Relaxed structures from a DFT study of an ordered alloy with Sc on 1 of 4 Ga sites in GaN (P63mc); wurtzite structure, neutral Ga3ScN4 cell of symmetry P3m1, Sc fills whole (0001) planes, in tension along [0001]

They can include metastable forms, forms that only their symmetry keeps from distorting, and reference structures, such as a clean host or a free molecule. Many lattices were held, and may come from another functional.

The crystal with its guest (Ga3ScN4), relaxed in r2SCAN with the lattice free:
{"group": "P3m1", "cell": {"a": 3.261, "c": 10.563}, "sites": [["Ga", "1b", "1/3", "2/3", 0.5002], ["Ga", "1c", "2/3", "1/3", 0.2577], ["Ga", "1c", "2/3", "1/3", 0.7431], ["N", "1b", "1/3", "2/3", 0.1991], ["N", "1b", "1/3", "2/3", 0.6862], ["N", "1c", "2/3", "1/3", 0.4436], ["N", "1c", "2/3", "1/3", 0.9271], ["Sc", "1b", "1/3", "2/3", 0.9971]]}

The crystal with its guest (Ga3ScN4), relaxed in r2SCAN with its tensile strain held at 1% and its other strains free:
{"group": "P3m1", "cell": {"a": 3.253, "c": 10.669}, "sites": [["Ga", "1b", "1/3", "2/3", 0.5006], ["Ga", "1c", "2/3", "1/3", 0.2583], ["Ga", "1c", "2/3", "1/3", 0.7434], ["N", "1b", "1/3", "2/3", 0.1988], ["N", "1b", "1/3", "2/3", 0.6856], ["N", "1c", "2/3", "1/3", 0.4432], ["N", "1c", "2/3", "1/3", 0.9264], ["Sc", "1b", "1/3", "2/3", 0.9977]]}

The crystal with its guest (Ga3ScN4), relaxed in r2SCAN with its tensile strain held at 2.5% and its other strains free:
{"group": "P3m1", "cell": {"a": 3.242, "c": 10.828}, "sites": [["Ga", "1b", "1/3", "2/3", 0.5013], ["Ga", "1c", "2/3", "1/3", 0.2591], ["Ga", "1c", "2/3", "1/3", 0.7437], ["N", "1b", "1/3", "2/3", 0.1983], ["N", "1b", "1/3", "2/3", 0.6849], ["N", "1c", "2/3", "1/3", 0.4427], ["N", "1c", "2/3", "1/3", 0.9255], ["Sc", "1b", "1/3", "2/3", 0.9984]]}

The crystal with its guest (Ga3ScN4), relaxed in r2SCAN with its tensile strain held at 5% and its other strains free:
{"group": "P3m1", "cell": {"a": 3.227, "c": 11.092}, "sites": [["Ga", "1b", "1/3", "2/3", 0.502], ["Ga", "1c", "2/3", "1/3", 0.2603], ["Ga", "1c", "2/3", "1/3", 0.744], ["N", "1b", "1/3", "2/3", 0.198], ["N", "1b", "1/3", "2/3", 0.6839], ["N", "1c", "2/3", "1/3", 0.4423], ["N", "1c", "2/3", "1/3", 0.9242], ["Sc", "1b", "1/3", "2/3", 0.9992]]}

The crystal with its guest (Ga3ScN4), relaxed in r2SCAN with its tensile strain held at 7.5% and its other strains free:
{"group": "P3m1", "cell": {"a": 3.215, "c": 11.356}, "sites": [["Ga", "1b", "1/3", "2/3", 0.5024], ["Ga", "1c", "2/3", "1/3", 0.2608], ["Ga", "1c", "2/3", "1/3", 0.7441], ["N", "1b", "1/3", "2/3", 0.1982], ["N", "1b", "1/3", "2/3", 0.6833], ["N", "1c", "2/3", "1/3", 0.4421], ["N", "1c", "2/3", "1/3", 0.9236], ["Sc", "1b", "1/3", "2/3", 0.9994]]}

The crystal with its guest (Ga3ScN4), relaxed in r2SCAN with its tensile strain held at 10% and its other strains free:
{"group": "P3m1", "cell": {"a": 3.206, "c": 11.62}, "sites": [["Ga", "1a", 0, 0, 0.5024], ["Ga", "1b", "1/3", "2/3", 0.2614], ["Ga", "1b", "1/3", "2/3", 0.7435], ["N", "1a", 0, 0, 0.1987], ["N", "1a", 0, 0, 0.6833], ["N", "1b", "1/3", "2/3", 0.4426], ["N", "1b", "1/3", "2/3", 0.923], ["Sc", "1a", 0, 0, 0.9991]]}

The crystal with its guest (Ga3ScN4), relaxed in r2SCAN with its tensile strain held at 12.5% and its other strains free:
{"group": "P3m1", "cell": {"a": 3.201, "c": 11.884}, "sites": [["Ga", "1a", 0, 0, 0.5018], ["Ga", "1b", "1/3", "2/3", 0.261], ["Ga", "1b", "1/3", "2/3", 0.7425], ["N", "1a", 0, 0, 0.2001], ["N", "1a", 0, 0, 0.6839], ["N", "1b", "1/3", "2/3", 0.4434], ["N", "1b", "1/3", "2/3", 0.9233], ["Sc", "1a", 0, 0, 0.998]]}

The crystal with its guest (Ga3ScN4), relaxed in r2SCAN with its tensile strain held at 17.5% and its other strains free:
{"group": "P3m1", "cell": {"a": 3.201, "c": 12.412}, "sites": [["Ga", "1a", 0, 0, 0.2593], ["Ga", "1a", 0, 0, 0.7381], ["Ga", "1c", "2/3", "1/3", 0.4988], ["N", "1a", 0, 0, 0.4475], ["N", "1a", 0, 0, 0.9247], ["N", "1c", "2/3", "1/3", 0.2061], ["N", "1c", "2/3", "1/3", 0.6866], ["Sc", "1c", "2/3", "1/3", 0.993]]}

The crystal with its guest (Ga3ScN4), relaxed in r2SCAN with its tensile strain held at 16.25% and its other strains free:
{"group": "P3m1", "cell": {"a": 3.2, "c": 12.28}, "sites": [["Ga", "1a", 0, 0, 0.26], ["Ga", "1a", 0, 0, 0.7392], ["Ga", "1c", "2/3", "1/3", 0.4997], ["N", "1a", 0, 0, 0.4464], ["N", "1a", 0, 0, 0.9241], ["N", "1c", "2/3", "1/3", 0.2043], ["N", "1c", "2/3", "1/3", 0.6858], ["Sc", "1c", "2/3", "1/3", 0.9944]]}

The crystal with its guest (Ga3ScN4), relaxed in r2SCAN with its tensile strain held at 15% and its other strains free:
{"group": "P3m1", "cell": {"a": 3.199, "c": 12.148}, "sites": [["Ga", "1a", 0, 0, 0.5006], ["Ga", "1b", "1/3", "2/3", 0.2604], ["Ga", "1b", "1/3", "2/3", 0.7406], ["N", "1a", 0, 0, 0.2028], ["N", "1a", 0, 0, 0.685], ["N", "1b", "1/3", "2/3", 0.4451], ["N", "1b", "1/3", "2/3", 0.9237], ["Sc", "1a", 0, 0, 0.9959]]}

The crystal with its guest (Ga3ScN4), relaxed in PBEsol with the lattice free:
{"group": "P3m1", "cell": {"a": 3.255, "c": 10.543}, "sites": [["Ga", "1b", "1/3", "2/3", 0.5001], ["Ga", "1c", "2/3", "1/3", 0.257], ["Ga", "1c", "2/3", "1/3", 0.7435], ["N", "1b", "1/3", "2/3", 0.1986], ["N", "1b", "1/3", "2/3", 0.6864], ["N", "1c", "2/3", "1/3", 0.4434], ["N", "1c", "2/3", "1/3", 0.9277], ["Sc", "1b", "1/3", "2/3", 0.9973]]}

The crystal with its guest (Ga3ScN4), relaxed in PBEsol with its tensile strain held at 1% and its other strains free:
{"group": "P3m1", "cell": {"a": 3.247, "c": 10.648}, "sites": [["Ga", "1a", 0, 0, 0.5005], ["Ga", "1b", "1/3", "2/3", 0.2578], ["Ga", "1b", "1/3", "2/3", 0.7437], ["N", "1a", 0, 0, 0.1982], ["N", "1a", 0, 0, 0.6858], ["N", "1b", "1/3", "2/3", 0.443], ["N", "1b", "1/3", "2/3", 0.927], ["Sc", "1a", 0, 0, 0.9979]]}

The crystal with its guest (Ga3ScN4), relaxed in PBEsol with its tensile strain held at 2.5% and its other strains free:
{"group": "P3m1", "cell": {"a": 3.236, "c": 10.806}, "sites": [["Ga", "1b", "1/3", "2/3", 0.5012], ["Ga", "1c", "2/3", "1/3", 0.2587], ["Ga", "1c", "2/3", "1/3", 0.7441], ["N", "1b", "1/3", "2/3", 0.1978], ["N", "1b", "1/3", "2/3", 0.685], ["N", "1c", "2/3", "1/3", 0.4425], ["N", "1c", "2/3", "1/3", 0.926], ["Sc", "1b", "1/3", "2/3", 0.9987]]}

The crystal with its guest (Ga3ScN4), relaxed in PBEsol with its tensile strain held at 5% and its other strains free:
{"group": "P3m1", "cell": {"a": 3.221, "c": 11.07}, "sites": [["Ga", "1a", 0, 0, 0.2598], ["Ga", "1a", 0, 0, 0.7444], ["Ga", "1c", "2/3", "1/3", 0.5019], ["N", "1a", 0, 0, 0.442], ["N", "1a", 0, 0, 0.9248], ["N", "1c", "2/3", "1/3", 0.1974], ["N", "1c", "2/3", "1/3", 0.6841], ["Sc", "1c", "2/3", "1/3", 0.9996]]}

The crystal with its guest (Ga3ScN4), relaxed in PBEsol with its tensile strain held at 7.5% and its other strains free:
{"group": "P3m1", "cell": {"a": 3.208, "c": 11.333}, "sites": [["Ga", "1b", "1/3", "2/3", 0.5025], ["Ga", "1c", "2/3", "1/3", 0.2606], ["Ga", "1c", "2/3", "1/3", 0.7444], ["N", "1b", "1/3", "2/3", 0.1974], ["N", "1b", "1/3", "2/3", 0.6835], ["N", "1c", "2/3", "1/3", 0.4418], ["N", "1c", "2/3", "1/3", 0.9239], ["Sc", "1b", "1/3", "2/3", 0.9998]]}

The crystal with its guest (Ga3ScN4), relaxed in PBEsol with its tensile strain held at 10% and its other strains free:
{"group": "P3m1", "cell": {"a": 3.199, "c": 11.597}, "sites": [["Ga", "1b", "1/3", "2/3", 0.5026], ["Ga", "1c", "2/3", "1/3", 0.261], ["Ga", "1c", "2/3", "1/3", 0.7441], ["N", "1b", "1/3", "2/3", 0.1977], ["N", "1b", "1/3", "2/3", 0.6834], ["N", "1c", "2/3", "1/3", 0.442], ["N", "1c", "2/3", "1/3", 0.9235], ["Sc", "1b", "1/3", "2/3", 0.9996]]}

The crystal with its guest (Ga3ScN4), relaxed in PBEsol with its tensile strain held at 12.5% and its other strains free:
{"group": "P3m1", "cell": {"a": 3.193, "c": 11.86}, "sites": [["Ga", "1a", 0, 0, 0.5021], ["Ga", "1b", "1/3", "2/3", 0.2608], ["Ga", "1b", "1/3", "2/3", 0.7433], ["N", "1a", 0, 0, 0.199], ["N", "1a", 0, 0, 0.6838], ["N", "1b", "1/3", "2/3", 0.4428], ["N", "1b", "1/3", "2/3", 0.9236], ["Sc", "1a", 0, 0, 0.9987]]}

The crystal with its guest (Ga3ScN4), relaxed in PBEsol with its tensile strain held at 17.5% and its other strains free:
{"group": "P3m1", "cell": {"a": 3.193, "c": 12.388}, "sites": [["Ga", "1b", "1/3", "2/3", 0.4989], ["Ga", "1c", "2/3", "1/3", 0.259], ["Ga", "1c", "2/3", "1/3", 0.7392], ["N", "1b", "1/3", "2/3", 0.2047], ["N", "1b", "1/3", "2/3", 0.6863], ["N", "1c", "2/3", "1/3", 0.4468], ["N", "1c", "2/3", "1/3", 0.9251], ["Sc", "1b", "1/3", "2/3", 0.9941]]}

The crystal with its guest (Ga3ScN4), relaxed in PBEsol with its tensile strain held at 15% and its other strains free:
{"group": "P3m1", "cell": {"a": 3.191, "c": 12.124}, "sites": [["Ga", "1b", "1/3", "2/3", 0.5009], ["Ga", "1c", "2/3", "1/3", 0.2602], ["Ga", "1c", "2/3", "1/3", 0.7414], ["N", "1b", "1/3", "2/3", 0.2015], ["N", "1b", "1/3", "2/3", 0.6848], ["N", "1c", "2/3", "1/3", 0.4445], ["N", "1c", "2/3", "1/3", 0.9241], ["Sc", "1b", "1/3", "2/3", 0.9967]]}

The crystal with its guest (Ga3ScN4), relaxed in RPBE with the lattice free:
{"group": "P3m1", "cell": {"a": 3.316, "c": 10.736}, "sites": [["Ga", "1b", "1/3", "2/3", 0.5002], ["Ga", "1c", "2/3", "1/3", 0.257], ["Ga", "1c", "2/3", "1/3", 0.744], ["N", "1b", "1/3", "2/3", 0.1976], ["N", "1b", "1/3", "2/3", 0.6867], ["N", "1c", "2/3", "1/3", 0.4433], ["N", "1c", "2/3", "1/3", 0.9285], ["Sc", "1b", "1/3", "2/3", 0.9967]]}

The crystal with its guest (Ga3ScN4), relaxed in RPBE with its tensile strain held at 1% and its other strains free:
{"group": "P3m1", "cell": {"a": 3.309, "c": 10.844}, "sites": [["Ga", "1b", "1/3", "2/3", 0.5007], ["Ga", "1c", "2/3", "1/3", 0.2575], ["Ga", "1c", "2/3", "1/3", 0.7442], ["N", "1b", "1/3", "2/3", 0.1973], ["N", "1b", "1/3", "2/3", 0.6862], ["N", "1c", "2/3", "1/3", 0.443], ["N", "1c", "2/3", "1/3", 0.9279], ["Sc", "1b", "1/3", "2/3", 0.9973]]}

The crystal with its guest (Ga3ScN4), relaxed in RPBE with its tensile strain held at 2.5% and its other strains free:
{"group": "P3m1", "cell": {"a": 3.299, "c": 11.005}, "sites": [["Ga", "1a", 0, 0, 0.2583], ["Ga", "1a", 0, 0, 0.7445], ["Ga", "1c", "2/3", "1/3", 0.5012], ["N", "1a", 0, 0, 0.4426], ["N", "1a", 0, 0, 0.927], ["N", "1c", "2/3", "1/3", 0.197], ["N", "1c", "2/3", "1/3", 0.6855], ["Sc", "1c", "2/3", "1/3", 0.9979]]}

The crystal with its guest (Ga3ScN4), relaxed in RPBE with its tensile strain held at 5% and its other strains free:
{"group": "P3m1", "cell": {"a": 3.285, "c": 11.273}, "sites": [["Ga", "1a", 0, 0, 0.5019], ["Ga", "1b", "1/3", "2/3", 0.2593], ["Ga", "1b", "1/3", "2/3", 0.7447], ["N", "1a", 0, 0, 0.1967], ["N", "1a", 0, 0, 0.6847], ["N", "1b", "1/3", "2/3", 0.4422], ["N", "1b", "1/3", "2/3", 0.9259], ["Sc", "1a", 0, 0, 0.9986]]}

The crystal with its guest (Ga3ScN4), relaxed in RPBE with its tensile strain held at 7.5% and its other strains free:
{"group": "P3m1", "cell": {"a": 3.273, "c": 11.542}, "sites": [["Ga", "1a", 0, 0, 0.2598], ["Ga", "1a", 0, 0, 0.7446], ["Ga", "1c", "2/3", "1/3", 0.5021], ["N", "1a", 0, 0, 0.4422], ["N", "1a", 0, 0, 0.9254], ["N", "1c", "2/3", "1/3", 0.1968], ["N", "1c", "2/3", "1/3", 0.6844], ["Sc", "1c", "2/3", "1/3", 0.9987]]}

The crystal with its guest (Ga3ScN4), relaxed in RPBE with its tensile strain held at 10% and its other strains free:
{"group": "P3m1", "cell": {"a": 3.265, "c": 11.81}, "sites": [["Ga", "1b", "1/3", "2/3", 0.5017], ["Ga", "1c", "2/3", "1/3", 0.2595], ["Ga", "1c", "2/3", "1/3", 0.744], ["N", "1b", "1/3", "2/3", 0.1976], ["N", "1b", "1/3", "2/3", 0.6847], ["N", "1c", "2/3", "1/3", 0.4427], ["N", "1c", "2/3", "1/3", 0.9255], ["Sc", "1b", "1/3", "2/3", 0.9982]]}

The crystal with its guest (Ga3ScN4), relaxed in RPBE with its tensile strain held at 12.5% and its other strains free:
{"group": "P3m1", "cell": {"a": 3.261, "c": 12.078}, "sites": [["Ga", "1b", "1/3", "2/3", 0.5008], ["Ga", "1c", "2/3", "1/3", 0.2588], ["Ga", "1c", "2/3", "1/3", 0.7428], ["N", "1b", "1/3", "2/3", 0.1991], ["N", "1b", "1/3", "2/3", 0.6856], ["N", "1c", "2/3", "1/3", 0.4439], ["N", "1c", "2/3", "1/3", 0.9261], ["Sc", "1b", "1/3", "2/3", 0.9969]]}

The crystal with its guest (Ga3ScN4), relaxed in RPBE with its tensile strain held at 15% and its other strains free:
{"group": "P3m1", "cell": {"a": 3.261, "c": 12.347}, "sites": [["Ga", "1b", "1/3", "2/3", 0.4993], ["Ga", "1c", "2/3", "1/3", 0.2575], ["Ga", "1c", "2/3", "1/3", 0.7406], ["N", "1b", "1/3", "2/3", 0.2017], ["N", "1b", "1/3", "2/3", 0.6873], ["N", "1c", "2/3", "1/3", 0.4458], ["N", "1c", "2/3", "1/3", 0.9271], ["Sc", "1b", "1/3", "2/3", 0.9948]]}

The crystal with its guest (Ga3ScN4), relaxed in RPBE with its tensile strain held at 17.5% and its other strains free:
{"group": "P3m1", "cell": {"a": 3.265, "c": 12.615}, "sites": [["Ga", "1b", "1/3", "2/3", 0.4968], ["Ga", "1c", "2/3", "1/3", 0.2555], ["Ga", "1c", "2/3", "1/3", 0.7376], ["N", "1b", "1/3", "2/3", 0.2052], ["N", "1b", "1/3", "2/3", 0.6896], ["N", "1c", "2/3", "1/3", 0.4485], ["N", "1c", "2/3", "1/3", 0.9289], ["Sc", "1b", "1/3", "2/3", 0.9919]]}

The crystal with its guest (Ga3ScN4), relaxed in RPBE with its tensile strain held at 16.25% and its other strains free:
{"group": "P3m1", "cell": {"a": 3.262, "c": 12.481}, "sites": [["Ga", "1a", 0, 0, 0.4979], ["Ga", "1b", "1/3", "2/3", 0.2565], ["Ga", "1b", "1/3", "2/3", 0.7394], ["N", "1a", 0, 0, 0.2034], ["N", "1a", 0, 0, 0.6882], ["N", "1b", "1/3", "2/3", 0.4471], ["N", "1b", "1/3", "2/3", 0.9282], ["Sc", "1a", 0, 0, 0.9934]]}

The crystal with its guest (Ga3ScN4), relaxed in RPBE with its tensile strain held at 13.85% and its other strains free:
{"group": "P3m1", "cell": {"a": 3.261, "c": 12.223}, "sites": [["Ga", "1a", 0, 0, 0.4999], ["Ga", "1b", "1/3", "2/3", 0.2582], ["Ga", "1b", "1/3", "2/3", 0.7416], ["N", "1a", 0, 0, 0.2006], ["N", "1a", 0, 0, 0.6863], ["N", "1b", "1/3", "2/3", 0.4449], ["N", "1b", "1/3", "2/3", 0.9267], ["Sc", "1a", 0, 0, 0.9958]]}
